Relaxed structures from a DFT study of an adlayer of NO on N/Ti-terminated TiN(100)

They can include metastable forms and reference structures, such as a clean host or a free molecule. Learned potentials proposed many of the starting structures, and made any amorphous part.

A slab (N56O8Ti48), relaxed in rev-vdW-DF2 with the first 48 atoms held:
112
Lattice="10.7848 0 0 -4.148 9.9552 0 0 0 22.5" pbc="T T F"
N 0.01 0 6
Ti 2.084 0.415 6
N 4.158 0.83 6
Ti 6.232 1.244 6
N 8.306 1.659 6
Ti -0.405 2.074 6
N 1.669 2.489 6
Ti 3.743 2.904 6
N 5.817 3.318 6
Ti 7.891 3.733 6
N -0.82 4.148 6
Ti 1.254 4.563 6
N 3.328 4.978 6
Ti 5.402 5.392 6
N 7.476 5.807 6
Ti -1.234 6.222 6
N 0.84 6.637 6
Ti 2.914 7.052 6
N 4.988 7.466 6
Ti 7.062 7.881 6
N -1.649 8.296 6
Ti 0.425 8.711 6
N 2.499 9.126 6
Ti 4.573 9.54 6
Ti 0.01 0 8.115
N 2.084 0.415 8.115
Ti 4.158 0.83 8.115
N 6.232 1.244 8.115
Ti 8.306 1.659 8.115
N -0.405 2.074 8.115
Ti 1.669 2.489 8.115
N 3.743 2.904 8.115
Ti 5.817 3.318 8.115
N 7.891 3.733 8.115
Ti -0.82 4.148 8.115
N 1.254 4.563 8.115
Ti 3.328 4.978 8.115
N 5.402 5.392 8.115
Ti 7.476 5.807 8.115
N -1.234 6.222 8.115
Ti 0.84 6.637 8.115
N 2.914 7.052 8.115
Ti 4.988 7.466 8.115
N 7.062 7.881 8.115
Ti -1.649 8.296 8.115
N 0.425 8.711 8.115
Ti 2.499 9.126 8.115
N 4.573 9.54 8.115
Ti 2.128 0.459 10.238
N 4.158 0.83 10.246
Ti 6.188 1.2 10.238
Ti -0.37 2.126 10.229
Ti 7.915 3.79 10.238
N 3.329 4.977 10.249
N 7.476 5.807 10.246
N 0.839 6.637 10.249
Ti 7.038 7.824 10.238
Ti 4.538 9.488 10.228
N 0.009 0 10.254
N 8.306 1.659 10.254
N 1.672 2.493 10.261
Ti 3.705 2.9 10.256
N 5.817 3.318 10.262
N -0.816 4.152 10.261
Ti 1.254 4.562 10.265
Ti 5.391 5.429 10.255
Ti -1.223 6.185 10.255
Ti 2.914 7.052 10.265
N 4.984 7.462 10.261
N -1.649 8.296 10.262
Ti 0.463 8.715 10.255
N 2.496 9.12 10.262
Ti 8.303 1.661 12.228
Ti 5.809 3.324 12.241
N 1.261 4.572 12.207
N 2.908 7.042 12.206
Ti -1.641 8.29 12.24
Ti -4.135 9.953 12.228
N 2.046 0.383 12.322
N 6.271 1.276 12.321
N -0.429 2.037 12.321
N 3.787 2.931 12.294
N 7.877 3.685 12.321
N 5.393 5.341 12.292
N -1.225 6.273 12.295
N 7.076 7.929 12.322
N 0.381 8.682 12.293
N 4.597 9.576 12.322
Ti 4.159 0.828 12.512
Ti 1.675 2.509 12.536
Ti -0.802 4.159 12.537
Ti 7.477 5.807 12.512
Ti 4.971 7.453 12.537
Ti 2.495 9.104 12.538
Ti 3.31 4.99 12.559
Ti 0.857 6.625 12.552
N 4.165 0.826 14.406
N 1.701 2.657 14.443
N -0.675 4.237 14.444
N 7.472 5.802 14.406
N 4.845 7.367 14.444
N 2.467 8.955 14.445
N 3.191 5.075 14.48
N 0.986 6.543 14.476
O 4.169 0.827 15.586
O 1.71 2.747 15.616
O -0.595 4.281 15.617
O 7.467 5.794 15.586
O 1.064 6.493 15.646
O 4.768 7.323 15.617
O 2.455 8.865 15.618
O 3.114 5.128 15.65

A slab (N58O10Ti48), relaxed in rev-vdW-DF2 with the first 48 atoms held:
116
Lattice="10.7848 0 0 -4.148 9.9552 0 0 0 22.5" pbc="T T F"
N 0.01 0 6
Ti 2.084 0.415 6
N 4.158 0.83 6
Ti 6.232 1.244 6
N 8.306 1.659 6
Ti -0.405 2.074 6
N 1.669 2.489 6
Ti 3.743 2.904 6
N 5.817 3.318 6
Ti 7.891 3.733 6
N -0.82 4.148 6
Ti 1.254 4.563 6
N 3.328 4.978 6
Ti 5.402 5.392 6
N 7.476 5.807 6
Ti -1.234 6.222 6
N 0.84 6.637 6
Ti 2.914 7.052 6
N 4.988 7.466 6
Ti 7.062 7.881 6
N -1.649 8.296 6
Ti 0.425 8.711 6
N 2.499 9.126 6
Ti 4.573 9.54 6
Ti 0.01 0 8.115
N 2.084 0.415 8.115
Ti 4.158 0.83 8.115
N 6.232 1.244 8.115
Ti 8.306 1.659 8.115
N -0.405 2.074 8.115
Ti 1.669 2.489 8.115
N 3.743 2.904 8.115
Ti 5.817 3.318 8.115
N 7.891 3.733 8.115
Ti -0.82 4.148 8.115
N 1.254 4.563 8.115
Ti 3.328 4.978 8.115
N 5.402 5.392 8.115
Ti 7.476 5.807 8.115
N -1.234 6.222 8.115
Ti 0.84 6.637 8.115
N 2.914 7.052 8.115
Ti 4.988 7.466 8.115
N 7.062 7.881 8.115
Ti -1.649 8.296 8.115
N 0.425 8.711 8.115
Ti 2.499 9.126 8.115
N 4.573 9.54 8.115
Ti 2.035 0.447 10.23
Ti 0.473 8.678 10.23
N 0.007 0.002 10.257
N 4.157 0.829 10.262
Ti 6.261 1.258 10.253
N 8.305 1.661 10.262
Ti -0.418 2.083 10.285
N 1.666 2.491 10.256
Ti 3.744 2.936 10.253
N 5.819 3.321 10.258
Ti 7.888 3.735 10.296
N -0.822 4.148 10.262
Ti 1.254 4.563 10.269
N 3.331 4.978 10.262
Ti 5.406 5.39 10.296
N 7.474 5.804 10.258
Ti -1.236 6.189 10.254
N 0.842 6.635 10.256
Ti 2.927 7.043 10.285
N 4.988 7.464 10.262
Ti 7.032 7.867 10.253
N -1.649 8.297 10.263
N 2.502 9.124 10.256
Ti 4.573 9.54 10.269
Ti 4.157 0.829 12.24
N 1.254 4.563 12.201
Ti -1.648 8.297 12.24
N 4.573 9.54 12.201
N 2.109 0.398 12.341
N 6.188 1.237 12.303
N -0.407 2.075 12.257
N 3.753 2.861 12.303
N 7.921 3.713 12.261
N 5.373 5.412 12.262
N -1.245 6.265 12.303
N 2.915 7.051 12.257
N 7.105 7.888 12.303
N 0.4 8.728 12.341
Ti 5.825 3.329 12.549
Ti 7.469 5.796 12.549
Ti 10.775 0.001 12.551
Ti 8.307 1.645 12.564
Ti 1.66 2.506 12.55
Ti -0.806 4.152 12.566
Ti 3.314 4.973 12.565
Ti 0.848 6.619 12.55
Ti 4.986 7.481 12.564
Ti 2.518 9.124 12.55
N 8.344 1.548 14.485
N 1.594 2.692 14.468
N 5.908 3.448 14.462
N -0.702 4.152 14.486
N 3.206 4.972 14.485
N 7.388 5.672 14.462
N 0.912 6.432 14.468
N 4.947 7.578 14.485
N 2.714 9.133 14.469
N 6.429 9.946 14.469
O 1.557 2.807 15.638
O 5.965 3.532 15.634
O 7.331 5.587 15.634
O 0.949 6.316 15.638
O 2.836 9.144 15.639
O 6.307 9.934 15.639
O 8.373 1.457 15.654
O -0.606 4.157 15.655
O 3.108 4.966 15.655
O 4.916 7.669 15.654

A slab (N58O10Ti48), relaxed in rev-vdW-DF2 with the first 48 atoms held:
116
Lattice="10.7848 0 0 -4.148 9.9552 0 0 0 22.5" pbc="T T F"
N 0.01 0 6
Ti 2.084 0.415 6
N 4.158 0.83 6
Ti 6.232 1.244 6
N 8.306 1.659 6
Ti -0.405 2.074 6
N 1.669 2.489 6
Ti 3.743 2.904 6
N 5.817 3.318 6
Ti 7.891 3.733 6
N -0.82 4.148 6
Ti 1.254 4.563 6
N 3.328 4.978 6
Ti 5.402 5.392 6
N 7.476 5.807 6
Ti -1.234 6.222 6
N 0.84 6.637 6
Ti 2.914 7.052 6
N 4.988 7.466 6
Ti 7.062 7.881 6
N -1.649 8.296 6
Ti 0.425 8.711 6
N 2.499 9.126 6
Ti 4.573 9.54 6
Ti 0.01 0 8.115
N 2.084 0.415 8.115
Ti 4.158 0.83 8.115
N 6.232 1.244 8.115
Ti 8.306 1.659 8.115
N -0.405 2.074 8.115
Ti 1.669 2.489 8.115
N 3.743 2.904 8.115
Ti 5.817 3.318 8.115
N 7.891 3.733 8.115
Ti -0.82 4.148 8.115
N 1.254 4.563 8.115
Ti 3.328 4.978 8.115
N 5.402 5.392 8.115
Ti 7.476 5.807 8.115
N -1.234 6.222 8.115
Ti 0.84 6.637 8.115
N 2.914 7.052 8.115
Ti 4.988 7.466 8.115
N 7.062 7.881 8.115
Ti -1.649 8.296 8.115
N 0.425 8.711 8.115
Ti 2.499 9.126 8.115
N 4.573 9.54 8.115
Ti 7.937 3.703 10.234
Ti 5.357 5.423 10.234
Ti 2.091 0.41 10.284
N 4.159 0.83 10.256
Ti 6.234 1.21 10.256
N 8.308 1.655 10.257
Ti -0.388 2.063 10.273
N 1.672 2.489 10.261
Ti 3.711 2.893 10.256
N 5.818 3.32 10.264
N -0.814 4.147 10.257
Ti 1.254 4.562 10.29
N 3.323 4.978 10.257
N 7.475 5.805 10.264
Ti -1.202 6.233 10.256
N 0.837 6.636 10.261
Ti 2.897 7.062 10.271
N 4.985 7.47 10.257
Ti 7.06 7.916 10.256
N -1.65 8.295 10.256
Ti 0.418 8.715 10.285
N 2.498 9.128 10.261
Ti 4.573 9.541 10.291
N -4.137 9.952 10.261
N 2.074 0.421 12.234
N -0.392 2.066 12.207
Ti 5.815 3.316 12.242
Ti 7.478 5.81 12.242
N 2.9 7.06 12.207
N 0.436 8.703 12.234
N 6.23 1.279 12.319
N 3.776 2.914 12.32
N 7.857 3.756 12.328
N 1.254 4.563 12.258
N 5.437 5.369 12.328
N -1.268 6.211 12.319
N 7.065 7.846 12.32
N 4.573 9.54 12.258
Ti 4.963 7.466 12.549
Ti 0.013 0.007 12.57
Ti 4.149 0.816 12.559
Ti 8.33 1.66 12.55
Ti 1.664 2.482 12.567
Ti -0.81 4.126 12.553
Ti 3.319 5 12.55
Ti 0.845 6.642 12.567
Ti -1.64 8.31 12.56
Ti 2.496 9.118 12.57
N 0.028 0.115 14.489
N 4.063 0.686 14.475
N 8.522 1.633 14.466
N 1.566 2.426 14.487
N -0.712 3.963 14.468
N 3.222 5.165 14.467
N 0.941 6.697 14.487
N 4.773 7.494 14.466
N -1.554 8.439 14.475
N 2.481 9.009 14.489
O 4.005 0.598 15.646
O 8.645 1.637 15.636
O -0.667 3.848 15.637
O 3.177 5.279 15.636
O 4.652 7.492 15.636
O -1.495 8.525 15.647
O 0.018 0.217 15.658
O 1.469 2.396 15.656
O 1.038 6.726 15.656
O 2.492 8.907 15.658

A slab (N58O10Ti48), relaxed in rev-vdW-DF2 with the first 48 atoms held:
116
Lattice="10.7848 0 0 -4.148 9.9552 0 0 0 22.5" pbc="T T F"
N 0.01 0 6
Ti 2.084 0.415 6
N 4.158 0.83 6
Ti 6.232 1.244 6
N 8.306 1.659 6
Ti -0.405 2.074 6
N 1.669 2.489 6
Ti 3.743 2.904 6
N 5.817 3.318 6
Ti 7.891 3.733 6
N -0.82 4.148 6
Ti 1.254 4.563 6
N 3.328 4.978 6
Ti 5.402 5.392 6
N 7.476 5.807 6
Ti -1.234 6.222 6
N 0.84 6.637 6
Ti 2.914 7.052 6
N 4.988 7.466 6
Ti 7.062 7.881 6
N -1.649 8.296 6
Ti 0.425 8.711 6
N 2.499 9.126 6
Ti 4.573 9.54 6
Ti 0.01 0 8.115
N 2.084 0.415 8.115
Ti 4.158 0.83 8.115
N 6.232 1.244 8.115
Ti 8.306 1.659 8.115
N -0.405 2.074 8.115
Ti 1.669 2.489 8.115
N 3.743 2.904 8.115
Ti 5.817 3.318 8.115
N 7.891 3.733 8.115
Ti -0.82 4.148 8.115
N 1.254 4.563 8.115
Ti 3.328 4.978 8.115
N 5.402 5.392 8.115
Ti 7.476 5.807 8.115
N -1.234 6.222 8.115
Ti 0.84 6.637 8.115
N 2.914 7.052 8.115
Ti 4.988 7.466 8.115
N 7.062 7.881 8.115
Ti -1.649 8.296 8.115
N 0.425 8.711 8.115
Ti 2.499 9.126 8.115
N 4.573 9.54 8.115
Ti 6.278 1.214 10.234
Ti 3.697 2.934 10.234
N 0.013 0.001 10.261
Ti 2.052 0.403 10.256
N 4.159 0.831 10.264
N 8.311 1.658 10.257
Ti -0.405 2.074 10.29
N 1.664 2.49 10.257
N 5.816 3.317 10.264
Ti 7.924 3.745 10.256
N -0.822 4.147 10.261
Ti 1.238 4.574 10.273
N 3.326 4.982 10.257
Ti 5.401 5.427 10.256
N 7.476 5.807 10.256
Ti -1.241 6.226 10.284
N 0.839 6.639 10.261
Ti 2.914 7.052 10.29
N 4.988 7.464 10.261
Ti 7.069 7.877 10.285
N -1.649 8.297 10.256
Ti 0.427 8.677 10.256
N 2.502 9.121 10.257
Ti 4.589 9.53 10.273
Ti 4.156 0.827 12.242
Ti 5.819 3.321 12.242
N 1.241 4.572 12.207
N -1.223 6.214 12.234
N 7.051 7.889 12.235
N 4.586 9.532 12.207
N 2.117 0.425 12.32
N 6.197 1.267 12.328
N -0.405 2.074 12.258
N 3.778 2.881 12.328
N 7.858 3.723 12.319
N 5.405 5.358 12.319
N 2.913 7.051 12.258
N 0.422 8.746 12.319
Ti 8.315 1.637 12.55
Ti 1.66 2.511 12.55
Ti -0.814 4.154 12.569
Ti 3.304 4.977 12.55
Ti 7.485 5.82 12.559
Ti 0.836 6.63 12.569
Ti 4.991 7.474 12.569
Ti -1.658 8.282 12.559
Ti 2.523 9.126 12.55
Ti -4.144 9.95 12.569
N 8.413 1.474 14.467
N 1.562 2.674 14.467
N -0.717 4.208 14.489
N 3.116 5.005 14.467
N 7.572 5.95 14.474
N 0.822 6.52 14.488
N 5.004 7.584 14.488
N -1.741 8.151 14.474
N 2.711 9.098 14.467
N 6.544 9.896 14.488
O 8.458 1.36 15.636
O 1.518 2.788 15.636
O 2.994 5.002 15.636
O 7.63 6.038 15.646
O -1.798 8.062 15.646
O 2.833 9.101 15.636
O -0.618 4.237 15.658
O 0.833 6.418 15.658
O 4.992 7.686 15.657
O 6.445 9.868 15.658

A slab (N58O10Ti48), relaxed in rev-vdW-DF2 with the first 48 atoms held:
116
Lattice="10.7848 0 0 -4.148 9.9552 0 0 0 22.5" pbc="T T F"
N 0.01 0 6
Ti 2.084 0.415 6
N 4.158 0.83 6
Ti 6.232 1.244 6
N 8.306 1.659 6
Ti -0.405 2.074 6
N 1.669 2.489 6
Ti 3.743 2.904 6
N 5.817 3.318 6
Ti 7.891 3.733 6
N -0.82 4.148 6
Ti 1.254 4.563 6
N 3.328 4.978 6
Ti 5.402 5.392 6
N 7.476 5.807 6
Ti -1.234 6.222 6
N 0.84 6.637 6
Ti 2.914 7.052 6
N 4.988 7.466 6
Ti 7.062 7.881 6
N -1.649 8.296 6
Ti 0.425 8.711 6
N 2.499 9.126 6
Ti 4.573 9.54 6
Ti 0.01 0 8.115
N 2.084 0.415 8.115
Ti 4.158 0.83 8.115
N 6.232 1.244 8.115
Ti 8.306 1.659 8.115
N -0.405 2.074 8.115
Ti 1.669 2.489 8.115
N 3.743 2.904 8.115
Ti 5.817 3.318 8.115
N 7.891 3.733 8.115
Ti -0.82 4.148 8.115
N 1.254 4.563 8.115
Ti 3.328 4.978 8.115
N 5.402 5.392 8.115
Ti 7.476 5.807 8.115
N -1.234 6.222 8.115
Ti 0.84 6.637 8.115
N 2.914 7.052 8.115
Ti 4.988 7.466 8.115
N 7.062 7.881 8.115
Ti -1.649 8.296 8.115
N 0.425 8.711 8.115
Ti 2.499 9.126 8.115
N 4.573 9.54 8.115
Ti -1.268 6.172 10.23
Ti 0.457 8.76 10.237
Ti 2.074 0.454 10.259
N 4.16 0.833 10.257
Ti 6.239 1.255 10.293
N 8.305 1.657 10.257
Ti -0.417 2.078 10.265
N 1.671 2.489 10.267
Ti 3.749 2.894 10.293
N 5.816 3.317 10.257
Ti 7.888 3.729 10.28
N -0.82 4.147 10.256
Ti 1.27 4.523 10.255
N 3.328 4.975 10.254
Ti 5.411 5.383 10.265
N 7.475 5.806 10.256
N 0.841 6.636 10.263
Ti 2.954 7.058 10.26
N 4.987 7.468 10.267
Ti 7.019 7.88 10.255
N -1.651 8.296 10.263
N 2.502 9.129 10.257
Ti 4.561 9.542 10.293
N -4.14 9.954 10.254
N -0.412 2.074 12.197
N 5.405 5.386 12.197
Ti 0.841 6.632 12.239
Ti -1.655 8.296 12.239
N 2.094 0.373 12.308
N 6.26 1.287 12.255
N 3.727 2.903 12.266
N 7.887 3.726 12.26
N 1.255 4.604 12.31
N -1.22 6.244 12.34
N 2.871 7.045 12.308
N 7.099 7.898 12.31
N 0.397 8.669 12.318
N 4.578 9.525 12.266
Ti -0.005 0.023 12.543
Ti 4.176 0.836 12.54
Ti -0.823 4.127 12.549
Ti 3.355 4.973 12.543
Ti 7.458 5.796 12.549
Ti 2.498 9.144 12.54
Ti 8.321 1.665 12.588
Ti 1.649 2.485 12.553
Ti 5.817 3.334 12.588
Ti 4.992 7.446 12.553
N 4.314 0.899 14.448
N 2.503 9.296 14.449
N 10.677 0.213 14.469
N 8.415 1.686 14.504
N 1.52 2.457 14.47
N 5.8 3.43 14.504
N -0.822 3.934 14.466
N 3.57 4.951 14.469
N 7.28 5.723 14.466
N 5.016 7.316 14.47
O 10.641 0.324 15.638
O 4.408 0.93 15.621
O 1.423 2.437 15.64
O -0.806 3.822 15.637
O 3.686 4.96 15.638
O 7.17 5.695 15.637
O 5.034 7.219 15.64
O 2.495 9.395 15.621
O 8.507 1.685 15.673
O 5.765 3.515 15.674

A slab (N60O12Ti48), relaxed in rev-vdW-DF2 with the first 48 atoms held:
120
Lattice="10.7848 0 0 -4.148 9.9552 0 0 0 22.5" pbc="T T F"
N 0.01 0 6
Ti 2.084 0.415 6
N 4.158 0.83 6
Ti 6.232 1.244 6
N 8.306 1.659 6
Ti -0.405 2.074 6
N 1.669 2.489 6
Ti 3.743 2.904 6
N 5.817 3.318 6
Ti 7.891 3.733 6
N -0.82 4.148 6
Ti 1.254 4.563 6
N 3.328 4.978 6
Ti 5.402 5.392 6
N 7.476 5.807 6
Ti -1.234 6.222 6
N 0.84 6.637 6
Ti 2.914 7.052 6
N 4.988 7.466 6
Ti 7.062 7.881 6
N -1.649 8.296 6
Ti 0.425 8.711 6
N 2.499 9.126 6
Ti 4.573 9.54 6
Ti 0.01 0 8.115
N 2.084 0.415 8.115
Ti 4.158 0.83 8.115
N 6.232 1.244 8.115
Ti 8.306 1.659 8.115
N -0.405 2.074 8.115
Ti 1.669 2.489 8.115
N 3.743 2.904 8.115
Ti 5.817 3.318 8.115
N 7.891 3.733 8.115
Ti -0.82 4.148 8.115
N 1.254 4.563 8.115
Ti 3.328 4.978 8.115
N 5.402 5.392 8.115
Ti 7.476 5.807 8.115
N -1.234 6.222 8.115
Ti 0.84 6.637 8.115
N 2.914 7.052 8.115
Ti 4.988 7.466 8.115
N 7.062 7.881 8.115
Ti -1.649 8.296 8.115
N 0.425 8.711 8.115
Ti 2.499 9.126 8.115
N 4.573 9.54 8.115
N 0.013 0.002 10.26
Ti 2.08 0.409 10.301
N 4.157 0.826 10.26
Ti 6.232 1.244 10.294
N 8.307 1.662 10.26
Ti -0.402 2.079 10.301
N 1.667 2.487 10.26
Ti 3.743 2.903 10.271
N 5.82 3.32 10.26
Ti 7.888 3.728 10.302
N -0.821 4.145 10.26
Ti 1.254 4.563 10.294
N 3.329 4.981 10.26
Ti 5.406 5.397 10.301
N 7.474 5.805 10.26
Ti -1.234 6.222 10.271
N 0.842 6.639 10.26
Ti 2.91 7.046 10.302
N 4.987 7.463 10.26
Ti 7.062 7.881 10.294
N -1.648 8.299 10.26
Ti 0.428 8.716 10.301
N 2.496 9.123 10.26
Ti 4.573 9.54 10.271
N 3.743 2.903 12.2
N -1.234 6.222 12.2
N 4.573 9.54 12.2
N 2.071 0.396 12.293
N 6.232 1.244 12.271
N -0.393 2.092 12.293
N 7.879 3.715 12.293
N 1.254 4.563 12.271
N 5.414 5.411 12.293
N 2.901 7.033 12.293
N 7.062 7.881 12.271
N 0.437 8.729 12.293
Ti 4.153 0.85 12.567
Ti 8.31 1.639 12.567
Ti 1.689 2.492 12.568
Ti 5.796 3.314 12.568
Ti -0.824 4.168 12.567
Ti 3.333 4.957 12.567
Ti 7.497 5.81 12.568
Ti 0.819 6.633 12.569
Ti 4.983 7.486 12.567
Ti -1.645 8.275 12.567
Ti 2.519 9.129 12.568
Ti 6.626 9.951 12.568
N 4.119 1.006 14.49
N 8.343 1.48 14.49
N 1.846 2.522 14.491
N 5.639 3.283 14.491
N -0.857 4.326 14.49
N 3.365 4.798 14.49
N 7.652 5.84 14.491
N 0.662 6.602 14.491
N 4.95 7.644 14.49
N -1.612 8.116 14.49
N 2.675 9.159 14.491
N 6.469 9.919 14.491
O 4.099 1.12 15.658
O 8.363 1.366 15.659
O 1.957 2.546 15.659
O 5.527 3.258 15.659
O -0.878 4.439 15.659
O 3.385 4.684 15.658
O 7.766 5.865 15.659
O 0.549 6.577 15.659
O 4.929 7.757 15.658
O -1.592 8.003 15.659
O 2.787 9.183 15.659
O 6.356 9.894 15.659

A slab (N60O12Ti48), relaxed in rev-vdW-DF2 with the first 48 atoms held:
120
Lattice="10.7848 0 0 -4.148 9.9552 0 0 0 22.5" pbc="T T F"
N 0.01 0 6
Ti 2.084 0.415 6
N 4.158 0.83 6
Ti 6.232 1.244 6
N 8.306 1.659 6
Ti -0.405 2.074 6
N 1.669 2.489 6
Ti 3.743 2.904 6
N 5.817 3.318 6
Ti 7.891 3.733 6
N -0.82 4.148 6
Ti 1.254 4.563 6
N 3.328 4.978 6
Ti 5.402 5.392 6
N 7.476 5.807 6
Ti -1.234 6.222 6
N 0.84 6.637 6
Ti 2.914 7.052 6
N 4.988 7.466 6
Ti 7.062 7.881 6
N -1.649 8.296 6
Ti 0.425 8.711 6
N 2.499 9.126 6
Ti 4.573 9.54 6
Ti 0.01 0 8.115
N 2.084 0.415 8.115
Ti 4.158 0.83 8.115
N 6.232 1.244 8.115
Ti 8.306 1.659 8.115
N -0.405 2.074 8.115
Ti 1.669 2.489 8.115
N 3.743 2.904 8.115
Ti 5.817 3.318 8.115
N 7.891 3.733 8.115
Ti -0.82 4.148 8.115
N 1.254 4.563 8.115
Ti 3.328 4.978 8.115
N 5.402 5.392 8.115
Ti 7.476 5.807 8.115
N -1.234 6.222 8.115
Ti 0.84 6.637 8.115
N 2.914 7.052 8.115
Ti 4.988 7.466 8.115
N 7.062 7.881 8.115
Ti -1.649 8.296 8.115
N 0.425 8.711 8.115
Ti 2.499 9.126 8.115
N 4.573 9.54 8.115
Ti 2.084 0.415 10.275
N 4.16 0.831 10.26
Ti 6.229 1.24 10.302
N 8.305 1.656 10.26
Ti -0.405 2.074 10.297
N 1.67 2.492 10.26
Ti 3.746 2.908 10.303
N 5.815 3.317 10.26
Ti 7.891 3.733 10.275
N -0.817 4.15 10.26
Ti 1.251 4.558 10.302
N 3.328 4.974 10.26
Ti 5.402 5.392 10.297
N 7.477 5.81 10.26
Ti -1.231 6.226 10.302
N 0.837 6.635 10.26
Ti 2.914 7.051 10.275
N 4.99 7.468 10.26
Ti 7.058 7.876 10.302
N -1.65 8.293 10.26
Ti 0.425 8.711 10.296
N 2.5 9.129 10.26
Ti 4.576 9.545 10.303
N -4.141 9.953 10.26
N 2.084 0.415 12.204
N 7.891 3.733 12.204
N 2.913 7.052 12.204
N 6.22 1.227 12.293
N -0.406 2.073 12.27
N 3.756 2.922 12.294
N 1.243 4.545 12.292
N 5.401 5.391 12.271
N -1.222 6.24 12.294
N 7.05 7.864 12.292
N 0.424 8.709 12.271
N 4.585 9.559 12.294
Ti 0.029 0.004 12.569
Ti 4.139 0.826 12.569
Ti 8.302 1.678 12.57
Ti 1.673 2.47 12.57
Ti 5.836 3.322 12.569
Ti -0.838 4.144 12.569
Ti 3.324 4.997 12.57
Ti 7.48 5.789 12.57
Ti 0.858 6.64 12.569
Ti 4.969 7.463 12.569
Ti -1.653 8.315 12.57
Ti 2.503 9.107 12.57
N 0.183 0.032 14.492
N 3.992 0.795 14.491
N 8.27 1.831 14.492
N 1.703 2.321 14.491
N 5.989 3.353 14.492
N -0.986 4.112 14.491
N 3.289 5.149 14.492
N 7.509 5.641 14.492
N 1.011 6.668 14.492
N 4.821 7.433 14.491
N -1.687 8.466 14.492
N 2.534 8.959 14.492
O 0.298 0.058 15.66
O 3.881 0.769 15.66
O 8.249 1.948 15.66
O 1.723 2.209 15.66
O 6.104 3.379 15.66
O -1.097 4.086 15.66
O 3.267 5.265 15.66
O 7.527 5.528 15.66
O 1.126 6.692 15.66
O 4.71 7.408 15.659
O -1.708 8.583 15.66
O 2.554 8.847 15.66

A slab (N60O12Ti48), relaxed in rev-vdW-DF2 with the first 48 atoms held:
120
Lattice="10.7848 0 0 -4.148 9.9552 0 0 0 22.5" pbc="T T F"
N 0.01 0 6
Ti 2.084 0.415 6
N 4.158 0.83 6
Ti 6.232 1.244 6
N 8.306 1.659 6
Ti -0.405 2.074 6
N 1.669 2.489 6
Ti 3.743 2.904 6
N 5.817 3.318 6
Ti 7.891 3.733 6
N -0.82 4.148 6
Ti 1.254 4.563 6
N 3.328 4.978 6
Ti 5.402 5.392 6
N 7.476 5.807 6
Ti -1.234 6.222 6
N 0.84 6.637 6
Ti 2.914 7.052 6
N 4.988 7.466 6
Ti 7.062 7.881 6
N -1.649 8.296 6
Ti 0.425 8.711 6
N 2.499 9.126 6
Ti 4.573 9.54 6
Ti 0.01 0 8.115
N 2.084 0.415 8.115
Ti 4.158 0.83 8.115
N 6.232 1.244 8.115
Ti 8.306 1.659 8.115
N -0.405 2.074 8.115
Ti 1.669 2.489 8.115
N 3.743 2.904 8.115
Ti 5.817 3.318 8.115
N 7.891 3.733 8.115
Ti -0.82 4.148 8.115
N 1.254 4.563 8.115
Ti 3.328 4.978 8.115
N 5.402 5.392 8.115
Ti 7.476 5.807 8.115
N -1.234 6.222 8.115
Ti 0.84 6.637 8.115
N 2.914 7.052 8.115
Ti 4.988 7.466 8.115
N 7.062 7.881 8.115
Ti -1.649 8.296 8.115
N 0.425 8.711 8.115
Ti 2.499 9.126 8.115
N 4.573 9.54 8.115
Ti 2.084 0.414 10.297
N 4.159 0.833 10.261
Ti 6.234 1.249 10.302
N 8.303 1.657 10.261
Ti -0.404 2.074 10.274
N 1.672 2.49 10.26
Ti 3.739 2.9 10.303
N 5.817 3.315 10.261
Ti 7.891 3.733 10.296
N -0.819 4.151 10.261
Ti 1.258 4.567 10.303
N 3.326 4.976 10.261
Ti 5.403 5.392 10.274
N 7.479 5.809 10.26
Ti -1.237 6.218 10.302
N 0.839 6.634 10.261
Ti 2.913 7.051 10.296
N 4.988 7.47 10.261
Ti 7.065 7.886 10.303
N -1.652 8.295 10.261
Ti 0.425 8.711 10.275
N 2.501 9.127 10.26
Ti 4.57 9.536 10.302
N -4.139 9.952 10.261
N -0.405 2.074 12.203
N 5.403 5.393 12.203
N 0.425 8.711 12.203
N 2.083 0.415 12.271
N 6.243 1.262 12.294
N 3.731 2.886 12.294
N 7.891 3.733 12.271
N 1.267 4.58 12.294
N -1.246 6.205 12.294
N 2.913 7.052 12.271
N 7.074 7.899 12.294
N 4.56 9.523 12.294
Ti 0.006 0.019 12.573
Ti 4.163 0.811 12.57
Ti 8.325 1.662 12.567
Ti 1.65 2.485 12.572
Ti 5.814 3.338 12.57
Ti -0.815 4.13 12.567
Ti 3.347 4.981 12.569
Ti 7.457 5.803 12.571
Ti 0.836 6.656 12.572
Ti 4.992 7.448 12.566
Ti -1.631 8.299 12.569
Ti 2.479 9.122 12.571
N -0.024 0.169 14.494
N 4.192 0.659 14.493
N 8.479 1.694 14.491
N 1.497 2.453 14.493
N 5.783 3.492 14.492
N -0.784 3.979 14.491
N 3.498 5.012 14.492
N 7.304 5.772 14.493
N 0.809 6.807 14.493
N 5.017 7.297 14.49
N -1.478 8.331 14.492
N 2.326 9.092 14.493
O -0.042 0.284 15.662
O 4.208 0.543 15.661
O 8.592 1.722 15.658
O 1.383 2.424 15.661
O 5.765 3.609 15.661
O -0.767 3.864 15.659
O 3.612 5.041 15.66
O 7.19 5.745 15.661
O 0.792 6.922 15.661
O 5.034 7.182 15.658
O -1.364 8.36 15.66
O 2.213 9.063 15.661
